Computed properties of ZnCd4Se4S (I-4)

ZnCd4Se4S was built from MgCd4Se5 (I-4; itself a constructed crystal) by replacing Mg by Zn, then replacing 20% of the Se by S in an ordered pattern.

How was it computed?
The geometry is from HSE06 (VASP, 450 eV cutoff) under symmetry constraints. Values from r2SCAN (VASP) and the machine-learned potential PET-MAD-S 1.6 follow a separate relaxation.

Computing times, on virtual CPUs of a shared Intel Xeon server
Method | k-points | One run
HSE06 (VASP) | 2×2×2 | 5.4 min on 2 CPUs
r2SCAN (VASP) | 5×5×5 | 3.7 min on 6 CPUs
PET-MAD-S 1.6 | n/a | under 1 s on 1 CPU
One run is the wall time to compute the 10-atom cell from scratch, at fixed geometry with those k-points, plus any analysis of its bands, orbitals and charges, which differs between methods. Semilocal runs correct the energies, forces and stresses of HSE06 (VASP) for a coarse k-mesh, and a single run's time leaves them out.

The formation energy's elemental references include the S8 molecule. Optical values are for the mean permittivity over polarisations, from direct transitions, broadened by 0.1 eV or more, and lack excitons, local fields and phonons. They have a k-mesh of their own (8×8×8), which can leave them a few per cent off. For HSE06 they come from its own bands, often on a coarser mesh. The onset of absorption is not the band gap. In tests on known crystals, it was typically 23% too low in PBEsol and 8% too low in r2SCAN, but 9% too high with the hybrid HSE06. The HSE06 k-mesh is coarse, which can put its gap about 0.1 eV off.

Where are the atoms?
data_ZnCd4Se4S
_symmetry_space_group_name_H-M 'I-4'
_symmetry_Int_Tables_number 82
_cell_length_a 9.487
_cell_length_b 9.487
_cell_length_c 6.004
_cell_angle_alpha 90
_cell_angle_beta 90
_cell_angle_gamma 90
loop_
_atom_site_label
_atom_site_fract_x
_atom_site_fract_y
_atom_site_fract_z
Zn1 0 0 0
S1 0.5 0 0.25
Se1 0.3071 0.4063 0.2655
Cd1 0.4019 0.199 0.0094

What does the calculation predict?
Property | Method and value
Band gap (eV) | HSE06 gives 1.76, r2SCAN gives 1.24
Formation energy (eV/atom) | HSE06 gives −0.773, r2SCAN gives −0.777, PET-MAD-S 1.6 gives −0.797
Volume per atom (Å³) | HSE06 gives 27.02, r2SCAN gives 26.85, PET-MAD-S 1.6 gives 26.78
Onset of strong absorption (10 per μm), in eV | HSE06 gives 3.42, r2SCAN gives 2.88

In HSE06 the gap is direct; the valence edge is mainly Se p; the conduction edge is mainly Cd s and Se s. PBEsol in the program VASP disagrees on the band gap, giving 0.69 eV.

What is known of its stability?
At 0 K, PET-MAD-S 1.6 finds no imaginary vibration in a supercell of 80 atoms.